Relaxed surfaces of BaBSiO4F (Cc)

Miller indices refer to the conventional cell with roughly a = 6.8 Å, b = 6.8 Å, c = 8.9 Å, beta = 112.0°. A slab's termination, or an adsorbate's site, needn't be the most stable one. Unless it was free, the lattice is the bulk crystal's, which may come from another functional.

A (010) slab (6 B, 6 Ba, 6 F, 24 O and 6 Si atoms), relaxed in r2SCAN with the first 20 atoms held:
48
Lattice="6.8491 0 0 -3.2771 8.2359 0 0 0 26.9786" pbc="T T F"
O 2.186 1.363 11.356
O -0.543 6.546 11.365
O 4.52 2.428 12.158
O 3.972 5.481 12.167
Si 3.307 1.364 12.472
Ba 6.799 0.034 12.646
B 0.11 6.862 12.621
O 0.781 8.139 12.577
O 1.025 5.812 13.026
F 0.69 2.866 13.313
F -0.948 6.984 13.665
O 2.663 1.694 13.953
Ba 5.161 4.152 14.333
B 1.748 2.744 14.357
O 2.419 4.021 14.402
Si 1.668 5.482 14.507
O 5.611 1.363 14.812
O 2.882 6.546 14.82
O 1.096 2.428 15.614
O 0.548 5.481 15.623
O 5.382 1.196 7.929
O 1.032 2.3 8.727
Ba 3.12 0.687 8.877
Si -0.266 1.39 8.92
O -2.829 8.068 9.197
F 2.301 6.473 9.268
B 3.631 6.803 9.317
O 4.501 5.798 9.58
F 4.056 2.965 9.905
O 5.963 1.643 10.47
Ba 1.673 3.931 10.785
B 5.149 2.732 10.893
O -0.981 4 10.973
Si -1.727 5.454 11.078
Si -0.088 1.336 15.901
O -2.619 8.118 16.006
B 3.51 6.85 16.086
Ba 0.034 8.049 16.194
O 4.324 5.761 16.509
F 2.417 7.083 17.074
O 6.14 1.68 17.398
F 3.939 2.355 17.711
B 5.27 2.685 17.661
O -1.191 3.95 17.781
Ba 1.481 4.805 18.101
Si -1.905 5.508 18.059
O -0.607 6.418 18.252
O 3.743 5.314 19.05

A (010) slab (10 B, 10 Ba, 10 F, 40 O and 10 Si atoms), relaxed in r2SCAN with the first 32 atoms held:
80
Lattice="6.8491 0 0 -3.2771 8.2359 0 0 0 33.8903" pbc="T T F"
F -0.948 6.984 13.665
O 2.663 1.694 13.953
Ba 5.161 4.152 14.333
B 1.748 2.744 14.357
O 2.419 4.021 14.402
Si 1.668 5.482 14.507
O 5.611 1.363 14.812
O 2.882 6.546 14.82
O 1.096 2.428 15.614
O 0.548 5.481 15.623
Si -0.118 1.364 15.928
O -2.644 8.139 16.033
Ba 3.375 0.034 16.101
B 3.534 6.862 16.077
O 4.449 5.812 16.482
F 4.115 2.866 16.769
F 2.476 6.984 17.121
O 6.088 1.694 17.408
B 5.173 2.744 17.813
Ba 1.736 4.152 17.789
O -1.005 4.021 17.857
Si -1.756 5.482 17.963
O 2.186 1.363 18.268
O -0.543 6.546 18.276
O 4.52 2.428 19.07
O 3.972 5.481 19.079
Si 3.307 1.364 19.384
B 0.11 6.862 19.533
O 0.781 8.139 19.489
Ba 6.799 0.034 19.557
O 1.025 5.812 19.938
F 0.69 2.866 20.225
O 5.309 1.178 8.02
O 0.956 2.296 8.782
Ba 3.033 0.689 8.906
Si -0.342 1.395 9.01
F 2.486 6.256 9.02
B 3.729 6.77 9.233
O -2.079 5.898 9.382
O -2.927 8.085 9.35
F 4.023 3.033 9.948
O 5.901 1.708 10.554
Ba 1.651 3.97 10.791
B 5.094 2.808 10.954
O -1.021 4.063 11.044
Si -1.689 5.556 10.959
O -0.458 6.571 11.335
O 2.195 1.358 11.376
O 3.859 5.716 11.848
O 4.441 2.527 12.227
Si 3.32 1.363 12.491
Ba -0.029 0.092 12.633
B 0.15 6.869 12.612
O 0.811 8.154 12.617
O 1.036 5.807 13.026
F 0.688 2.868 13.313
F -0.95 6.986 20.577
O 2.674 1.689 20.864
B 1.788 2.751 21.279
O 2.45 4.037 21.273
Ba -1.667 4.21 21.257
Si 1.681 5.481 21.399
O 2.803 6.645 21.664
O 5.497 1.598 22.042
O 0.556 5.475 22.514
O 1.181 2.453 22.555
O -2.66 8.181 22.846
Si -0.051 1.438 22.931
B 3.455 6.926 22.936
Ba 0.012 8.088 23.1
O 4.262 5.826 23.336
F 2.384 7.151 23.942
O -0.441 1.781 24.508
O -1.288 3.967 24.54
B 5.367 2.652 24.657
F 4.124 2.139 24.87
Si -1.981 5.513 24.88
Ba 1.394 4.807 24.984
O -0.682 6.414 25.109
O 3.671 5.296 25.871
